Relaxed surfaces of BaAl2N4Mg2 (P4/m)

Miller indices refer to the conventional cell with roughly a = 8.2 Å, c = 3.4 Å. A slab's termination, or an adsorbate's site, needn't be the most stable one. Unless it was free, the lattice is the bulk crystal's, which may come from another functional.

A (110) slab (16 Al, 8 Ba, 16 Mg and 32 N atoms), relaxed in r2SCAN:
72
Lattice="6.7784 0 0 0 11.6886 0 0 0 27.4886" pbc="T T F"
Ba 1.706 0.354 7.825
Ba 6.756 5.93 8.202
N 1.64 8.238 8.903
N 3.312 1.972 8.981
N 0.083 2.058 8.977
N 5.132 8.234 8.955
Al 3.391 8.987 9.1
Al 6.772 9.106 9.125
Mg 5.058 2.893 9.276
Mg 1.731 3.059 9.469
N 3.35 10.636 9.861
N 0.04 10.726 9.863
N 5.128 4.85 10.232
N 1.652 4.926 10.268
Al 3.421 0.816 10.405
Al 6.751 0.87 10.401
Mg 1.717 7.065 10.641
Mg 5.06 7.06 10.653
Mg 1.693 10.465 11.042
Mg 5.086 10.453 10.957
Al 3.399 4.955 11.144
Al 6.77 4.927 11.242
N 1.7 0.901 11.449
N 5.083 0.912 11.42
N 3.391 6.868 11.74
N 6.773 6.862 11.737
Mg 1.701 2.686 12.503
Mg 5.076 2.713 12.459
N 3.384 3.848 12.709
N 0.004 3.822 12.753
N 1.688 9.347 12.8
N 5.09 9.36 12.771
Al 3.39 8.401 12.862
Al 6.777 8.389 12.873
Ba 1.695 5.843 13.731
Ba 6.776 11.687 13.733
Ba 3.387 0.001 13.756
Ba 5.084 5.845 13.758
Al 0.001 3.288 14.627
Al 3.388 3.3 14.616
N 1.7 2.329 14.718
N 5.077 2.341 14.689
N 3.394 7.867 14.736
N 6.773 7.84 14.779
Mg 1.687 8.976 15.03
Mg 5.091 9.003 14.986
N 0.002 4.821 15.749
N 3.384 4.827 15.752
N 5.089 10.788 16.04
N 1.694 10.777 16.069
Al 3.381 6.762 16.247
Al 0.01 6.733 16.344
Mg 5.082 1.224 16.446
Mg 1.697 1.235 16.531
Mg 1.671 4.629 16.836
Mg 5.106 4.624 16.847
Al 3.362 10.818 17.088
Al 0.032 10.872 17.083
N 5.041 6.762 17.22
N 1.739 6.838 17.256
N 3.429 0.962 17.625
N 6.74 1.052 17.628
Mg 5.121 8.63 18.02
Mg 1.669 8.795 18.213
Al 3.383 2.583 18.364
Al 0.002 2.702 18.388
N 1.743 3.454 18.534
N 3.472 9.63 18.511
N 6.701 9.717 18.508
N 5.029 3.451 18.585
Ba 3.366 5.758 19.286
Ba 5.095 11.335 19.663

A (110) slab (8 Al, 4 Ba, 8 Mg and 16 N atoms), relaxed in r2SCAN:
36
Lattice="3.3892 0 0 0 11.6886 0 0 0 28.6635" pbc="T T F"
N 1.695 10.879 8.194
Mg 1.695 1.327 8.36
Al 0 11.057 8.81
N 0 1.296 9.355
Mg 1.695 9.176 9.536
N 0 9.76 10.321
Al 0 2.76 10.574
N 1.695 3.693 10.648
Ba 1.695 0.102 11.397
Ba 0 5.81 11.524
Al 0 9.114 12.164
N 1.695 8.162 12.347
N 0 2.019 12.455
Mg 1.695 3.139 12.749
N 0 10.66 13.31
N 1.695 4.96 13.781
Al 0 0.829 13.918
Mg 1.695 7.2 14.221
Mg 1.695 10.333 14.442
Al 0 5.015 14.745
N 1.695 0.885 14.882
N 0 6.873 15.354
Mg 1.695 2.705 15.914
N 0 3.826 16.209
N 1.695 9.371 16.316
Al 0 8.419 16.499
Ba 0 0.034 17.14
Ba 1.695 5.742 17.267
N 1.695 2.151 18.015
Al 0 3.084 18.089
N 0 7.773 18.343
Mg 1.695 8.357 19.128
N 0 4.548 19.309
Al 0 6.476 19.853
Mg 1.695 4.518 20.303
N 1.695 6.654 20.47

A (120) slab (24 Al, 12 Ba, 24 Mg and 48 N atoms), relaxed in r2SCAN:
108
Lattice="6.7784 0 0 0 18.4813 0 0 0 26.8888" pbc="T T F"
Ba 1.695 13.321 7.688
Mg 5.084 16.184 8.185
Mg 1.695 16.421 8.241
Mg 5.084 1.859 8.335
N 0.085 15.246 8.303
N 3.304 15.246 8.303
Mg 1.695 1.917 8.364
N 5.084 18.279 8.724
N 1.695 18.375 8.742
N 3.404 2.276 9.304
N 6.763 2.276 9.304
Al 3.398 0.103 9.492
Al 6.77 0.103 9.492
N 1.695 5.027 9.698
N 5.084 5.049 9.704
Ba 0 7.255 9.788
Ba 3.389 7.255 9.788
Al 3.394 10.823 9.832
Al 6.773 10.823 9.832
Al 3.397 4.079 9.936
Al 6.771 4.079 9.936
N 1.695 9.939 9.873
N 5.084 9.953 9.921
Al 3.415 14.563 10.005
Al 6.753 14.563 10.005
N 0.039 12.604 10.054
N 3.35 12.604 10.054
N 1.695 14.903 11.018
N 5.084 14.912 10.974
Mg 5.084 12.76 11.173
Mg 1.695 12.79 11.251
N 0.004 18.113 11.311
N 3.385 18.113 11.311
Mg 1.695 16.938 11.393
Mg 5.084 16.952 11.365
Ba 1.695 1.843 11.567
Ba 5.084 1.847 11.577
Mg 1.695 5.195 11.861
Mg 5.084 5.203 11.866
Mg 1.695 9.464 11.939
N 3.392 4.057 11.969
N 6.776 4.057 11.969
Mg 5.084 9.469 11.956
N 1.695 7.262 12.218
N 5.084 7.264 12.229
Al 0.001 7.629 13.142
Al 3.388 7.629 13.142
N 0.005 9.582 13.052
N 3.385 9.582 13.052
N 5.084 12.248 13.224
N 1.695 12.254 13.261
Al 0 18.18 13.253
Al 3.389 18.18 13.253
Ba 0 14.785 13.444
Ba 3.389 14.785 13.444
Al 0 11.391 13.636
Al 3.389 11.391 13.636
N 5.084 17.316 13.628
Al 3.39 3.46 13.747
Al 6.778 3.46 13.747
N 1.695 17.323 13.665
N 3.394 1.507 13.837
N 6.774 1.507 13.837
N 1.695 3.825 14.66
N 5.084 3.827 14.67
Mg 1.695 1.619 14.932
N 0.002 7.032 14.92
N 3.387 7.032 14.92
Mg 5.084 1.625 14.95
Mg 1.695 5.886 15.022
Mg 5.084 5.893 15.028
Ba 1.695 9.242 15.312
Ba 5.084 9.246 15.321
Mg 1.695 12.618 15.523
Mg 5.084 12.632 15.495
N 3.394 11.457 15.578
N 6.774 11.457 15.578
Mg 5.084 16.78 15.637
Mg 1.695 16.81 15.715
N 1.695 14.658 15.915
N 5.084 14.667 15.871
N 3.428 16.966 16.834
N 6.739 16.966 16.834
Al 0.025 15.007 16.884
Al 3.364 15.007 16.884
N 1.695 1.136 16.968
N 5.084 1.15 17.015
Al 0.008 7.01 16.952
Al 3.381 7.01 16.952
Al 0.005 0.266 17.057
Al 3.384 0.266 17.057
Ba 0 3.834 17.101
Ba 3.389 3.834 17.101
N 1.695 6.04 17.185
N 5.084 6.062 17.191
Al 0.009 10.986 17.397
Al 3.381 10.986 17.397
N 0.015 8.813 17.585
N 3.374 8.813 17.585
N 5.084 11.195 18.147
N 1.695 11.291 18.165
Mg 5.084 9.171 18.525
Mg 1.695 9.23 18.554
Mg 5.084 13.149 18.648
N 3.475 14.324 18.586
N 6.693 14.324 18.586
Mg 1.695 13.386 18.704
Ba 5.084 16.249 19.201

A (100) slab (16 Al, 8 Ba, 16 Mg and 32 N atoms), relaxed in r2SCAN:
72
Lattice="6.7784 0 0 0 8.2651 0 0 0 32.3302" pbc="T T F"
Ba 0 7.651 7.894
N 1.623 5.937 8.947
N 5.155 5.937 8.947
Mg 1.695 2.84 9.089
Mg 5.083 2.84 9.089
Al 3.389 5.414 9.511
Al 0 5.29 9.677
N 3.389 3.478 9.828
N 0 3.422 9.895
N 1.671 1.03 10.21
N 5.108 1.03 10.21
Mg 1.717 7.26 10.678
Mg 5.062 7.26 10.678
Al 3.389 1.657 10.817
Al 0 1.684 10.865
N 0 6.295 11.381
N 3.389 6.299 11.354
Ba 1.717 4.167 12.035
Ba 5.062 4.167 12.035
N 0 1.987 12.717
N 3.389 1.98 12.687
Al 0 6.551 13.239
Al 3.389 6.561 13.226
Mg 1.696 1.01 13.323
Mg 5.082 1.01 13.323
N 1.697 7.273 13.895
N 5.082 7.273 13.895
N 0 4.813 14.169
N 3.389 4.812 14.165
Al 0 2.941 14.427
Al 3.389 2.937 14.43
N 1.697 2.315 15.158
N 5.081 2.315 15.158
Mg 1.695 5.418 15.157
Mg 5.083 5.418 15.157
Ba 0 0.004 16.163
Ba 3.389 8.261 16.168
Mg 1.694 2.847 17.173
Mg 5.085 2.847 17.173
N 1.692 5.95 17.172
N 5.086 5.95 17.172
Al 0 5.328 17.901
Al 3.389 5.324 17.903
N 0 3.453 18.165
N 3.389 3.452 18.161
N 1.692 0.992 18.435
N 5.086 0.992 18.435
Mg 1.693 7.255 19.007
Mg 5.085 7.255 19.007
Al 0 1.704 19.104
Al 3.389 1.714 19.091
N 0 6.285 19.643
N 3.389 6.278 19.614
Ba 1.673 4.098 20.296
Ba 5.106 4.098 20.296
N 3.389 1.97 20.949
N 0 1.966 20.976
Al 0 6.608 21.513
Al 3.389 6.581 21.465
Mg 1.673 1.005 21.652
Mg 5.106 1.005 21.652
N 1.719 7.235 22.12
N 5.06 7.235 22.12
N 3.389 4.843 22.435
N 0 4.787 22.502
Al 3.389 2.976 22.653
Al 0 2.851 22.819
Mg 1.694 5.425 23.242
Mg 5.085 5.425 23.242
N 1.766 2.328 23.383
N 5.012 2.328 23.383
Ba 3.389 0.615 24.437

A (130) slab (16 Al, 8 Ba, 16 Mg and 32 N atoms), relaxed in r2SCAN with the first 36 atoms held:
72
Lattice="3.3892 0 0 0 26.1365 0 0 0 25.1568" pbc="T T F"
Mg 1.695 2.386 10.514
Al 0 11.17 10.555
Al 0 14.965 10.556
N 0 13.03 10.908
N 1.695 10.339 11.048
Mg 1.695 24.281 11.044
N 1.695 0.224 11.156
N 0 18.659 11.233
Ba 0 7.841 11.272
Ba 1.695 20.909 11.272
N 0 23.159 11.31
N 1.695 15.458 11.387
N 1.695 5.342 11.495
Mg 1.695 17.538 11.499
N 0 2.652 11.635
Al 0 0.717 11.987
Al 0 4.512 11.988
Mg 1.695 13.296 12.029
Mg 1.695 10.227 13.127
Al 0 19.011 13.169
Al 0 22.806 13.17
N 0 20.871 13.522
Mg 1.695 5.985 13.658
N 1.695 18.18 13.662
N 0 0.363 13.847
N 1.695 8.065 13.77
Ba 1.695 2.614 13.885
N 0 4.864 13.923
Ba 0 15.682 13.885
N 1.695 23.299 14
N 1.695 13.183 14.109
Mg 1.695 25.379 14.113
N 0 10.493 14.249
Al 0 8.557 14.601
Al 0 12.353 14.602
Mg 1.695 21.137 14.643
Mg 1.695 20.491 8.038
Al 0 6.994 8.082
Al 0 3.394 8.195
N 0 5.184 8.344
N 1.695 2.581 8.427
Ba 1.695 13.036 8.428
N 1.695 7.614 8.537
Mg 1.695 16.417 8.51
N 0 10.893 8.66
N 0 15.369 8.739
N 1.695 18.521 8.67
Ba 0 25.966 8.689
Mg 1.695 9.816 8.778
N 0 21.03 8.925
N 1.695 23.835 8.931
Al 0 22.882 9.306
Mg 1.695 5.391 9.424
Al 0 18.865 9.38
Mg 1.695 18.131 15.732
Al 0 4.658 15.777
Al 0 0.641 15.851
N 0 2.493 16.231
N 1.695 25.825 16.226
N 0 8.154 16.418
Mg 1.695 13.707 16.379
N 1.695 5.002 16.486
N 0 12.63 16.497
Ba 0 23.693 16.467
Mg 1.695 7.106 16.647
N 1.695 15.909 16.62
Ba 1.695 10.487 16.729
N 1.695 20.942 16.73
N 0 18.339 16.813
Al 0 20.129 16.962
Mg 1.695 3.032 17.119
Al 0 16.529 17.075
